Relaxed structures from a DFT study of gaseous NsBu2; name: di-sec-butylaminyl radical

They can include metastable forms and fragments. An ion may have rearranged or come apart. Learned potentials proposed many of the starting structures.

The neutral form of the molecule with SMILES CC[C@H](C)[N][C@@H](C)CC (8 C, 18 H and 1 N atoms, doublet), relaxed in ωB97X-D3(BJ):
27
pbc="F F F"
C 2.902 0.497 0.799
C 2.405 0.012 -0.56
C 0.998 -0.59 -0.5
C 0.563 -1.146 -1.865
N 0.044 0.427 -0.108
C -1.066 -0.077 0.673
C -0.68 0.015 2.158
C -2.329 0.734 0.368
C -2.789 0.594 -1.081
H 3.911 0.931 0.727
H 2.945 -0.332 1.525
H 2.228 1.267 1.207
H 3.097 -0.745 -0.969
H 2.387 0.85 -1.278
H 0.999 -1.43 0.227
H -0.447 -1.581 -1.817
H 0.555 -0.342 -2.618
H 1.261 -1.931 -2.197
H -1.261 -1.145 0.437
H 0.226 -0.572 2.373
H -0.484 1.063 2.434
H -1.498 -0.368 2.788
H -2.118 1.792 0.597
H -3.131 0.411 1.054
H -3.692 1.192 -1.276
H -2.001 0.931 -1.773
H -3.023 -0.457 -1.324

The cation of the molecule with SMILES CC[C@H](C)[N][C@@H](C)CC (8 C, 18 H and 1 N atoms, charge +1, singlet), relaxed in ωB97X-D3(BJ):
27
pbc="F F F"
C 2.491 0.681 -0.54
C 1.784 -0.445 -1.289
C 0.702 -1.161 -0.475
C 0.074 -2.341 -1.21
N -0.373 -0.189 -0.159
C -0.711 0.309 0.979
C -0.007 -0.078 2.24
C -1.829 1.303 1.05
C -2.508 1.674 -0.261
H 3.262 1.143 -1.174
H 2.994 0.306 0.366
H 1.796 1.484 -0.244
H 2.514 -1.213 -1.593
H 1.335 -0.069 -2.226
H 1.121 -1.494 0.483
H -0.704 -2.828 -0.603
H -0.37 -2.021 -2.167
H 0.849 -3.087 -1.435
H -0.899 0.129 -0.969
H -0.071 -1.166 2.401
H 1.058 0.194 2.178
H -0.453 0.433 3.102
H -1.408 2.192 1.554
H -2.552 0.892 1.778
H -3.304 2.407 -0.071
H -1.807 2.141 -0.972
H -2.984 0.803 -0.741

The anion of the molecule with SMILES CC[C@H](C)[N][C@@H](C)CC (8 C, 18 H and 1 N atoms, charge -1, singlet), relaxed in ωB97X-D3(BJ):
27
pbc="F F F"
C 2.304 0.803 -1.869
C 1.912 -0.608 -1.44
C 1.082 -0.626 -0.141
C 0.902 -2.099 0.312
N -0.147 0.067 -0.35
C -0.781 0.487 0.858
C -0.141 1.749 1.496
C -2.27 0.773 0.587
C -3.036 -0.467 0.133
H 2.827 0.815 -2.843
H 2.97 1.271 -1.121
H 1.391 1.415 -1.932
H 2.816 -1.238 -1.325
H 1.289 -1.07 -2.228
H 1.745 -0.154 0.643
H 0.277 -2.148 1.219
H 0.383 -2.664 -0.482
H 1.867 -2.601 0.535
H -0.77 -0.294 1.675
H 0.937 1.59 1.665
H -0.247 2.602 0.802
H -0.602 2.02 2.468
H -2.313 1.541 -0.207
H -2.747 1.207 1.49
H -4.083 -0.237 -0.138
H -2.515 -0.898 -0.736
H -3.051 -1.234 0.929

The neutral form of the molecule with SMILES CC=N[C@@H](C)CC (6 C, 13 H and 1 N atoms, singlet), relaxed in ωB97X-D3(BJ):
20
pbc="F F F"
C 2.534 1.639 0.023
C 1.477 0.663 -0.402
N 0.715 0.087 0.423
C -0.281 -0.849 -0.089
C 0.012 -2.235 0.485
C -1.68 -0.361 0.304
C -2.05 0.988 -0.308
H 2.362 2.621 -0.45
H 2.53 1.756 1.115
H 3.53 1.295 -0.304
H 1.393 0.466 -1.492
H -0.229 -0.901 -1.198
H -0.022 -2.206 1.585
H -0.729 -2.968 0.129
H 1.014 -2.579 0.184
H -2.411 -1.127 -0.007
H -1.728 -0.303 1.405
H -3.072 1.286 -0.028
H -1.363 1.779 0.032
H -2.001 0.951 -1.41

The cation of the molecule with SMILES CC=N[C@@H](C)CC (6 C, 13 H and 1 N atoms, charge +1, doublet), relaxed in ωB97X-D3(BJ):
20
pbc="F F F"
C 2.927 -0.425 -0.739
C 1.431 -0.437 -0.679
N 0.744 0.311 0.033
C -0.526 0.781 0.489
C -0.837 2.144 -0.124
C -1.585 -0.315 0.16
C -1.408 -1.631 0.906
H 3.294 -1.427 -0.466
H 3.23 -0.233 -1.78
H 3.355 0.333 -0.071
H 0.876 -1.165 -1.308
H -0.441 0.849 1.589
H -1.783 2.513 0.295
H -0.051 2.875 0.11
H -0.945 2.066 -1.216
H -1.612 -0.456 -0.933
H -2.543 0.156 0.437
H -2.243 -2.307 0.669
H -1.403 -1.476 1.996
H -0.48 -2.158 0.632

The neutral form of the molecule with SMILES CC[C@H](C)[N] (4 C, 9 H and 1 N atoms, triplet), relaxed in ωB97X-D3(BJ):
14
pbc="F F F"
C 1.95 0.236 0.018
C 0.569 -0.158 -0.5
C -0.576 0.192 0.474
C -1.938 -0.326 -0.016
N -0.641 1.598 0.684
H 2.016 1.322 0.189
H 2.174 -0.268 0.973
H 2.736 -0.043 -0.701
H 0.528 -1.244 -0.69
H 0.365 0.337 -1.464
H -0.349 -0.272 1.46
H -1.914 -1.423 -0.112
H -2.18 0.103 -1.001
H -2.739 -0.054 0.686

The anion of the molecule with SMILES CC[C@H](C)[N] (4 C, 9 H and 1 N atoms, charge -1, doublet), relaxed in ωB97X-D3(BJ):
14
pbc="F F F"
C 1.935 0.252 -0.006
C 0.562 -0.22 -0.479
C -0.556 0.209 0.51
C -1.915 -0.283 -0.028
N -0.626 1.602 0.742
H 1.903 1.344 0.139
H 2.193 -0.209 0.965
H 2.74 0.006 -0.724
H 0.565 -1.326 -0.604
H 0.335 0.233 -1.462
H -0.361 -0.423 1.441
H -1.915 -1.376 -0.212
H -2.146 0.238 -0.974
H -2.714 -0.046 0.693

The neutral form of the molecule with SMILES CCC(C)=N[C@@H](C)CC (8 C, 17 H and 1 N atoms, singlet), relaxed in ωB97X-D3(BJ):
26
pbc="F F F"
C -1.297 -0.312 2.705
C -1.935 -0.741 1.391
C -1.155 -0.367 0.147
C -1.76 -0.837 -1.167
N -0.077 0.288 0.269
C 0.707 0.679 -0.899
C 0.415 2.148 -1.208
C 2.19 0.451 -0.588
C 2.526 -1.016 -0.332
H -1.921 -0.621 3.558
H -0.298 -0.758 2.82
H -1.166 0.779 2.74
H -2.949 -0.31 1.29
H -2.09 -1.836 1.37
H -1.123 -1.604 -1.636
H -1.861 -0.007 -1.883
H -2.755 -1.276 -1.007
H 0.455 0.074 -1.79
H -0.647 2.296 -1.457
H 1.023 2.499 -2.057
H 0.646 2.771 -0.33
H 2.453 1.058 0.294
H 2.788 0.833 -1.433
H 3.597 -1.152 -0.113
H 2.281 -1.639 -1.209
H 1.952 -1.402 0.526

The cation of the molecule with SMILES CCC(C)=N[C@@H](C)CC (8 C, 17 H and 1 N atoms, charge +1, doublet), relaxed in ωB97X-D3(BJ):
26
pbc="F F F"
C -1.169 0.056 2.51
C -1.841 -0.742 1.399
C -1.239 -0.556 0.023
C -1.782 -1.361 -1.138
N -0.305 0.251 -0.145
C 0.719 0.899 -0.909
C 0.553 2.416 -0.839
C 2.104 0.389 -0.487
C 2.274 -1.122 -0.6
H -1.669 -0.143 3.467
H -0.109 -0.223 2.619
H -1.228 1.138 2.318
H -2.909 -0.485 1.296
H -1.815 -1.828 1.597
H -1.602 -2.426 -0.927
H -1.313 -1.088 -2.091
H -2.869 -1.202 -1.195
H 0.506 0.55 -1.945
H -0.454 2.727 -1.153
H 1.287 2.885 -1.51
H 0.74 2.777 0.183
H 2.303 0.735 0.541
H 2.829 0.907 -1.134
H 3.303 -1.411 -0.342
H 2.079 -1.476 -1.625
H 1.605 -1.666 0.087

The neutral form of the molecule with SMILES CCC=N[C@@H](C)CC (7 C, 15 H and 1 N atoms, singlet), relaxed in ωB97X-D3(BJ):
23
pbc="F F F"
C 2.675 -0.274 1.474
C 2.109 1.085 1.08
C 0.893 1.023 0.195
N 0.386 -0.063 -0.2
C -0.794 -0.012 -1.057
C -0.449 -0.651 -2.401
C -1.951 -0.743 -0.366
C -2.381 -0.099 0.95
H 2.964 -0.851 0.584
H 1.925 -0.869 2.015
H 3.56 -0.155 2.118
H 1.839 1.674 1.976
H 2.871 1.693 0.559
H 0.455 2 -0.099
H -1.101 1.042 -1.229
H -1.322 -0.644 -3.072
H 0.372 -0.108 -2.893
H -0.128 -1.695 -2.254
H -1.643 -1.789 -0.192
H -2.804 -0.775 -1.065
H -2.685 0.95 0.798
H -3.234 -0.634 1.396
H -1.558 -0.107 1.682

The cation of the molecule with SMILES CCC=N[C@@H](C)CC (7 C, 15 H and 1 N atoms, charge +1, doublet), relaxed in ωB97X-D3(BJ):
23
pbc="F F F"
C 1.816 1.683 -0.302
C 2.015 1.055 1.068
C 1.176 -0.167 1.377
N 0.345 -0.696 0.628
C -0.459 -0.899 -0.539
C -0.224 -2.305 -1.094
C -1.928 -0.563 -0.243
C -2.163 0.872 0.216
H 0.782 2.03 -0.445
H 2.081 0.987 -1.113
H 2.473 2.559 -0.396
H 3.058 0.734 1.234
H 1.793 1.762 1.887
H 1.311 -0.64 2.37
H -0.048 -0.147 -1.25
H -0.762 -2.397 -2.048
H 0.843 -2.495 -1.276
H -0.615 -3.063 -0.401
H -2.307 -1.287 0.498
H -2.476 -0.762 -1.177
H -1.826 1.598 -0.542
H -3.236 1.047 0.383
H -1.649 1.095 1.165
